Relaxed structures: Pnma SrCaSi(001) on R-3c Al2O3(11-23)

2 cells of SrCaSi(001) on 2 of Al2O3(11-23), with [010] along [01-1-1]; the film is strained by +4.9% and −2.5% in the plane and −0.9% along its normal. The learned potential PET-MAD placed the film on the substrate, for up to three pairs of terminations. DFT then relaxed up to 6 Å on each side of the interface, with the rest of the substrate held and the rest of the film rigid, and the same atoms of each slab alone.

The interface (64 Al, 20 Ca, 96 O, 20 Si and 20 Sr atoms), relaxed in r2SCAN+rVV10:
220
Lattice="5.1145 0 0 -0.7048 15.8492 0 0 0 51.2" pbc="T T F"
Al 4.416 0.338 6.51
O 2.74 0.616 6.52
Al 1.506 8.262 6.51
O -0.17 8.541 6.52
O 3.431 3.357 6.68
O 4.097 5.739 6.705
O 0.522 11.281 6.68
O 1.187 13.664 6.705
O 1.076 3.881 6.791
O 3.28 11.805 6.791
Al 2.481 4.957 6.864
O 1.599 6.601 6.937
Al -0.429 12.882 6.864
O 3.804 14.526 6.937
O 0.41 1.463 7.017
Al 2.046 2.3 7.005
O 2.614 9.388 7.017
Al 4.251 10.224 7.005
Al 4.71 4.222 7.695
Al 4.776 6.993 7.718
Al 1.8 12.147 7.695
Al 1.866 14.917 7.718
O 2.776 4.918 8.688
O -0.134 12.842 8.688
O 2.009 2.165 8.847
O 3.492 7.645 8.826
O 4.213 10.089 8.847
O 0.582 15.57 8.826
Al 0.255 1.388 8.878
Al 2.459 9.313 8.878
O 3.901 0.231 8.951
O 0.283 5.72 8.992
O 0.991 8.155 8.951
O 2.488 13.644 8.992
Al 2.025 6.515 9.071
Al 4.23 14.44 9.071
O 4.568 3.009 9.165
O 1.658 10.933 9.165
Al 2.791 3.528 9.833
Al -0.119 11.452 9.833
Al 2.469 0.737 10.062
Al 4.674 8.662 10.062
O 0.639 1.24 10.727
O 2.844 9.165 10.727
O 1.324 4.016 10.885
Al 0.209 5.634 10.885
O 1.999 6.443 10.885
O 3.529 11.941 10.885
Al 2.414 13.559 10.885
O 4.204 14.368 10.885
O 3.206 2.07 11.119
Al -0.119 2.879 11.118
O 3.881 4.497 11.119
O 0.296 9.994 11.119
Al 2.086 10.804 11.118
O 0.971 12.421 11.119
O 4.556 7.27 11.288
O 1.647 15.195 11.288
Al 2.766 7.768 11.925
Al -0.143 15.693 11.925
Al 2.439 5.013 12.158
Al -0.471 12.938 12.158
O 0.649 5.512 12.796
O 2.853 13.436 12.796
O 4.233 0.361 12.965
Al 3.119 1.978 12.966
O 4.909 2.788 12.965
O 1.324 8.285 12.965
Al 0.209 9.903 12.966
O 1.999 10.712 12.965
O 1.676 0.841 13.199
O 3.206 6.339 13.199
Al -0.119 7.148 13.198
O 3.881 8.766 13.199
O 0.296 14.263 13.199
Al 2.086 15.073 13.198
O 2.352 3.615 13.368
O 4.556 11.539 13.368
Al 0.561 4.113 14.006
Al 2.766 12.037 14.006
Al 0.234 1.358 14.239
Al 2.439 9.283 14.239
O 3.558 1.856 14.877
O 0.649 9.781 14.877
O 4.233 4.63 15.046
Al 3.119 6.247 15.047
O -0.206 7.057 15.046
O 1.324 12.554 15.046
Al 0.209 14.172 15.047
O 1.999 14.981 15.046
O 1.001 2.683 15.28
Al 2.791 3.493 15.279
O 1.676 5.11 15.28
O 3.206 10.608 15.28
Al -0.119 11.417 15.279
O 3.881 13.035 15.28
O 2.351 7.884 15.449
O -0.558 15.808 15.449
Al 3.471 0.457 16.087
Al 0.561 8.382 16.087
Al 0.234 5.627 16.319
Al 2.439 13.552 16.319
O 3.558 6.125 16.957
O 0.649 14.05 16.957
O 2.029 0.974 17.126
Al 0.914 2.592 17.127
O 2.704 3.401 17.126
O 4.234 8.899 17.126
Al 3.119 10.516 17.127
O -0.206 11.326 17.126
O 4.591 1.452 17.367
O 1.021 6.951 17.352
Al 2.799 7.769 17.382
O 1.679 9.379 17.362
O 3.211 14.875 17.35
Al -0.111 15.696 17.394
O 0.166 4.226 17.526
O 2.351 12.149 17.529
Al 3.491 4.722 18.172
Al 0.533 12.659 18.173
Al 3.136 1.962 18.41
Al 0.215 9.876 18.396
O 1.385 2.46 19.096
O 3.545 10.377 19.079
O 2.056 5.264 19.207
Al 0.962 6.84 19.181
O 4.2 13.184 19.217
Al 3.122 14.773 19.167
O 2.714 7.7 19.269
O -0.229 15.607 19.269
O 3.942 3.276 19.418
Al 0.622 4.113 19.43
O 4.627 5.745 19.408
O 0.953 11.21 19.41
Al 2.758 12.018 19.404
O 1.661 13.665 19.43
O 3.074 0.554 19.592
O 0.194 8.475 19.578
Al 1.25 1.152 20.441
Al 3.424 9.082 20.422
Al 3.238 6.282 20.492
Al 0.254 14.194 20.521
O 0.527 4.01 21.235
Al 0.872 11.173 21.249
O 2.55 11.899 21.182
Al 3.995 3.174 21.251
O 1.409 6.698 21.273
O 3.598 14.66 21.306
Al 3.482 0.444 21.386
O 4.918 1.526 21.421
Al 0.571 8.368 21.365
O 1.974 9.463 21.488
O 1.08 15.496 21.547
O 3.243 4.83 21.622
O 4.011 7.584 21.551
O -0.439 9.964 21.63
O 2.576 2.037 21.722
O 0.041 12.758 21.712
Al 1.578 5.023 22.207
Al 3.383 13.02 22.186
Ca 3.134 10.007 23.482
Sr 0.076 14.799 23.704
Sr 4.312 6.562 23.757
Ca 2.078 2.144 24.016
Si 2.562 12.855 24.444
Si 1.832 4.951 24.601
Ca -0.11 11.906 25.807
Si 4.635 8.966 25.948
Si -0.021 1.101 25.953
Ca 4.624 4.004 25.978
Sr 2.03 7.052 26.75
Sr 2.182 14.809 26.791
Sr 2.331 10.704 27.849
Sr 2.268 2.827 27.974
Si -0.219 5.059 28.698
Si -0.572 12.983 28.698
Ca 0.027 0.174 28.904
Ca -0.325 8.099 28.904
Ca 2.308 5.722 30.3
Ca 1.955 13.646 30.3
Si 2.551 0.843 30.505
Si 2.199 8.768 30.505
Sr -0.131 3.09 31.235
Sr -0.483 11.014 31.235
Sr -0.304 7.049 32.48
Sr -0.656 14.973 32.48
Si 2.377 4.803 33.212
Si 2.025 12.728 33.212
Ca 2.486 1.762 33.413
Ca 2.133 9.687 33.413
Ca -0.147 4.138 34.817
Ca -0.5 12.063 34.817
Si -0.038 1.092 35.019
Si -0.39 9.017 35.019
Sr 2.291 6.771 35.754
Sr 1.939 14.696 35.754
Sr 2.464 2.811 36.992
Sr 2.112 10.735 36.992
Si -0.219 5.059 37.726
Si -0.572 12.983 37.726
Ca 0.027 0.174 37.932
Ca -0.325 8.099 37.932
Ca 2.308 5.722 39.328
Ca 1.955 13.646 39.328
Si 2.551 0.843 39.533
Si 2.199 8.768 39.533
Sr -0.121 3.041 40.256
Sr -0.473 10.966 40.256
Sr -0.299 6.985 41.503
Sr -0.652 14.91 41.503
Si 2.345 4.86 42.339
Si 1.992 12.785 42.339
Ca 2.483 1.844 42.428
Ca 2.131 9.768 42.428
Si -0.028 1.014 43.864
Ca -0.149 3.928 43.907
Si -0.38 8.939 43.864
Ca -0.501 11.852 43.907
Sr 2.252 7.206 44.681
Sr 1.9 15.131 44.681

The strained slab of Pnma SrCaSi(001) alone (20 Ca, 20 Si and 20 Sr atoms), relaxed in r2SCAN+rVV10:
60
Lattice="5.1145 0 0 -0.7048 15.8492 0 0 0 34.56" pbc="T T F"
Sr -0.159 6.862 6.713
Sr -0.512 14.787 6.713
Ca 2.577 2.217 7.486
Si 2.456 5.151 7.54
Ca 2.224 10.142 7.486
Si 2.104 13.076 7.54
Si 0.08 1.289 9.043
Ca -0.054 4.31 8.963
Si -0.272 9.213 9.043
Ca -0.407 12.235 8.963
Sr 2.377 7.091 9.907
Sr 2.025 15.016 9.907
Sr 2.551 3.109 11.136
Sr 2.199 11.034 11.136
Si -0.121 5.31 11.861
Si -0.474 13.235 11.861
Ca 0.125 0.426 12.067
Ca -0.227 8.351 12.067
Ca 2.405 5.973 13.463
Ca 2.053 13.898 13.463
Si 2.649 1.095 13.668
Si 2.297 9.019 13.668
Sr -0.033 3.341 14.398
Sr -0.385 11.266 14.398
Sr -0.206 7.301 15.643
Sr -0.558 15.225 15.643
Si 2.475 5.055 16.375
Si 2.123 12.979 16.375
Ca 2.584 2.014 16.576
Ca 2.231 9.938 16.576
Ca -0.049 4.39 17.98
Ca -0.402 12.314 17.98
Si 0.06 1.344 18.182
Si -0.292 9.269 18.182
Sr 2.389 7.023 18.917
Sr 2.037 14.948 18.917
Sr 2.562 3.062 20.155
Sr 2.21 10.987 20.155
Si -0.121 5.31 20.889
Si -0.474 13.235 20.889
Ca 0.125 0.426 21.095
Ca -0.227 8.351 21.095
Ca 2.405 5.973 22.491
Ca 2.053 13.898 22.491
Si 2.649 1.095 22.696
Si 2.297 9.019 22.696
Sr -0.023 3.293 23.419
Sr -0.375 11.217 23.419
Sr -0.201 7.237 24.666
Sr -0.554 15.161 24.666
Si 2.443 5.112 25.502
Si 2.09 13.037 25.502
Ca 2.582 2.096 25.591
Ca 2.229 10.02 25.591
Si 0.07 1.266 27.027
Si -0.282 9.191 27.027
Ca -0.051 4.179 27.07
Ca -0.403 12.104 27.07
Sr 2.35 7.458 27.844
Sr 1.998 15.383 27.844
